Relaxed structures: Cr(110) on Y2Si2O7(110) (thortveitite structure)

The metal film is strained to fit the substrate, and the learned potential PET-MAD placed it. DFT then relaxed the substrate's upper half and the film's two nearest planes, with the rest of the film rigid.

The substrate's slab alone (56 O, 16 Si and 16 Y atoms), relaxed in r2SCAN+rVV10:
88
Lattice="-9.4339 0 0 -3.3182 -11.2092 0 0 0 28.6492" pbc="T T F"
O -12.485 -10.479 5.5
O -7.768 -10.479 5.5
O -8.467 -4.874 5.5
O -3.75 -4.874 5.5
O -10.958 -8.182 5.726
O -6.241 -8.182 5.726
O -6.94 -2.577 5.726
O -2.223 -2.577 5.726
Y -9.986 -6.285 6.073
Y -5.269 -6.285 6.073
Y -5.968 -0.68 6.073
Y -1.251 -0.68 6.073
Si -11.635 -9.462 6.428
Si -6.918 -9.462 6.428
Si -7.618 -3.858 6.428
Si -2.901 -3.858 6.428
O -10.514 -10.461 7.148
O -5.798 -10.461 7.148
O -6.497 -4.857 7.148
O -1.78 -4.857 7.148
O -7.837 -8.909 7.691
O -3.12 -8.909 7.691
O -8.536 -3.304 7.691
O -3.819 -3.304 7.691
O -9.331 -6.698 8.093
O -4.614 -6.698 8.093
O -5.314 -1.093 8.093
O -0.597 -1.093 8.093
Si -8.462 -7.894 8.805
Si -3.745 -7.894 8.805
Si -9.161 -2.289 8.805
Si -4.444 -2.289 8.805
Y -10.121 -10.906 9.303
Y -5.404 -10.906 9.303
Y -10.82 -5.302 9.303
Y -6.103 -5.302 9.303
O -9.411 -8.843 9.723
O -4.694 -8.843 9.723
O -7.29 -7.191 9.692
O -2.573 -7.191 9.692
O -10.11 -3.239 9.723
O -5.394 -3.239 9.723
O -7.989 -1.587 9.692
O -3.272 -1.587 9.692
O -11.557 -10.181 10.86
O -6.84 -10.181 10.86
O -7.539 -4.576 10.86
O -2.822 -4.576 10.86
O -9.702 -6.166 11.071
O -4.985 -6.166 11.071
O -5.684 -0.562 11.071
O -0.967 -0.562 11.071
Y -10.849 -8.11 11.366
Y -6.132 -8.11 11.366
Y -6.831 -2.506 11.366
Y -2.114 -2.506 11.366
Si -12.481 -11.079 11.861
Si -7.764 -11.079 11.861
Si -8.463 -5.475 11.861
Si -3.746 -5.475 11.861
O -7.588 -6.66 12.581
O -2.871 -6.66 12.581
O -8.287 -1.055 12.581
O -3.57 -1.055 12.581
O -8.303 -9.986 12.953
O -3.586 -9.986 12.953
O -9.002 -4.381 12.953
O -4.285 -4.381 12.953
O -10.392 -8.509 13.512
O -5.675 -8.509 13.512
O -6.374 -2.905 13.512
O -1.657 -2.905 13.512
Si -9.243 -9.481 14.223
Si -4.526 -9.481 14.223
Si -9.942 -3.876 14.223
Si -5.225 -3.876 14.223
Y -6.885 -7.061 14.583
Y -2.168 -7.061 14.583
Y -7.584 -1.456 14.583
Y -2.867 -1.456 14.583
O -9.89 -10.786 14.91
O -5.173 -10.786 14.91
O -10.589 -5.181 14.91
O -5.872 -5.181 14.91
O -8.416 -8.459 15.164
O -3.699 -8.459 15.165
O -9.115 -2.854 15.165
O -4.399 -2.854 15.164

The strained film alone (72 Cr atoms), relaxed in r2SCAN+rVV10:
72
Lattice="-9.4339 0 0 -3.3182 -11.2092 0 0 0 28.6492" pbc="T T F"
Cr -12.261 -10.497 17.128
Cr -7.544 -10.497 17.128
Cr -9.796 -9.251 17.128
Cr -5.079 -9.251 17.128
Cr -7.331 -8.006 17.128
Cr -2.614 -8.006 17.128
Cr -9.582 -6.76 17.128
Cr -4.865 -6.76 17.128
Cr -7.117 -5.515 17.128
Cr -2.4 -5.515 17.128
Cr -9.369 -4.269 17.128
Cr -4.652 -4.269 17.128
Cr -6.904 -3.024 17.128
Cr -2.187 -3.024 17.128
Cr -9.156 -1.778 17.128
Cr -4.439 -1.778 17.128
Cr -6.691 -0.533 17.128
Cr -1.974 -0.533 17.128
Cr -8.777 -11.12 19.226
Cr -4.06 -11.12 19.226
Cr -11.028 -9.874 19.226
Cr -6.312 -9.874 19.226
Cr -8.563 -8.629 19.226
Cr -3.846 -8.629 19.226
Cr -10.815 -7.383 19.226
Cr -6.098 -7.383 19.226
Cr -8.35 -6.138 19.226
Cr -3.633 -6.138 19.226
Cr -10.602 -4.892 19.226
Cr -5.885 -4.892 19.226
Cr -8.137 -3.647 19.226
Cr -3.42 -3.647 19.226
Cr -5.672 -2.401 19.226
Cr -0.955 -2.401 19.226
Cr -7.923 -1.156 19.226
Cr -3.206 -1.156 19.226
Cr -12.261 -10.497 21.321
Cr -7.544 -10.497 21.321
Cr -9.796 -9.252 21.321
Cr -5.079 -9.252 21.321
Cr -7.331 -8.006 21.321
Cr -2.614 -8.006 21.321
Cr -9.583 -6.761 21.321
Cr -4.866 -6.761 21.321
Cr -7.118 -5.515 21.321
Cr -2.401 -5.515 21.321
Cr -9.369 -4.27 21.321
Cr -4.652 -4.27 21.321
Cr -6.904 -3.024 21.321
Cr -2.187 -3.024 21.321
Cr -9.156 -1.779 21.321
Cr -4.439 -1.779 21.321
Cr -6.691 -0.533 21.321
Cr -1.974 -0.533 21.321
Cr -8.777 -11.12 23.403
Cr -4.06 -11.12 23.403
Cr -11.028 -9.874 23.403
Cr -6.312 -9.874 23.403
Cr -8.563 -8.629 23.403
Cr -3.846 -8.629 23.403
Cr -10.815 -7.383 23.403
Cr -6.098 -7.383 23.403
Cr -8.35 -6.138 23.403
Cr -3.633 -6.138 23.403
Cr -10.602 -4.892 23.403
Cr -5.885 -4.892 23.403
Cr -8.137 -3.647 23.403
Cr -3.42 -3.647 23.403
Cr -5.672 -2.401 23.403
Cr -0.955 -2.401 23.403
Cr -7.923 -1.156 23.403
Cr -3.207 -1.156 23.403
